Relaxed surfaces of Cu2CdSnSe3S (Cm)

Miller indices refer to the conventional cell with roughly a = 8.3 Å, b = 8.3 Å, c = 7.0 Å, beta = 125.6°. A slab's termination, or an adsorbate's site, needn't be the most stable one. Unless it was free, the lattice is the bulk crystal's, which may come from another functional.

A (001) slab (3 Cd, 6 Cu, 3 S, 9 Se and 3 Sn atoms), relaxed in r2SCAN with the first 14 atoms held:
24
Lattice="5.7825 0 0 -0.0078 5.7825 0 0 0 31.3644" pbc="T T F"
S 2.946 2.95 11.645
Se 5.738 5.746 11.71
Cu 4.276 1.553 12.851
Cu 1.547 4.278 12.851
Se 2.886 0.05 14.162
Se 0.046 2.886 14.162
Sn 1.447 1.449 15.769
Cd 4.388 4.394 15.802
S 0.081 0.081 17.307
Se 2.873 2.877 17.372
Cu 4.465 1.409 18.513
Cu 1.403 4.466 18.513
Se 2.963 0.017 19.823
Se 0.013 2.963 19.823
Cu 1.414 4.314 8.42
Se 3.052 0.067 8.469
Se 5.567 2.78 8.477
Cd 1.474 1.482 10.108
Sn 4.312 4.323 10.111
Sn 4.349 4.354 21.432
Cd 1.492 1.489 21.499
S 3.079 2.912 22.955
Se 5.645 0.071 23.097
Cu 1.514 4.341 23.084

A (001) slab (3 Cd, 6 Cu, 3 S, 9 Se and 3 Sn atoms), relaxed in r2SCAN with the first 12 atoms held:
24
Lattice="5.7825 0 0 -0.0078 5.7825 0 0 0 30.0541" pbc="T T F"
Cu 4.42 1.364 11.541
Cu 1.358 4.422 11.541
Se 5.751 2.919 12.851
Se 2.911 5.755 12.851
Cd 1.479 1.481 14.492
Sn 4.313 4.318 14.458
S 2.946 2.95 15.996
Se 5.738 5.746 16.061
Cu 4.276 1.553 17.203
Cu 1.547 4.278 17.203
Se 2.886 0.05 18.513
Se 0.046 2.886 18.513
Se 2.807 0.009 7.254
Se 0.005 2.807 7.254
Sn 1.417 1.419 8.77
Cd 4.347 4.353 8.773
S 0.047 0.047 10.363
Se 2.832 2.835 10.442
Sn 1.825 1.828 20.152
Cd 4.364 4.37 20.217
S 0.259 0.259 21.378
Cu 4.646 1.76 22.052
Cu 1.754 4.649 22.052
Se 3.637 3.642 22.745
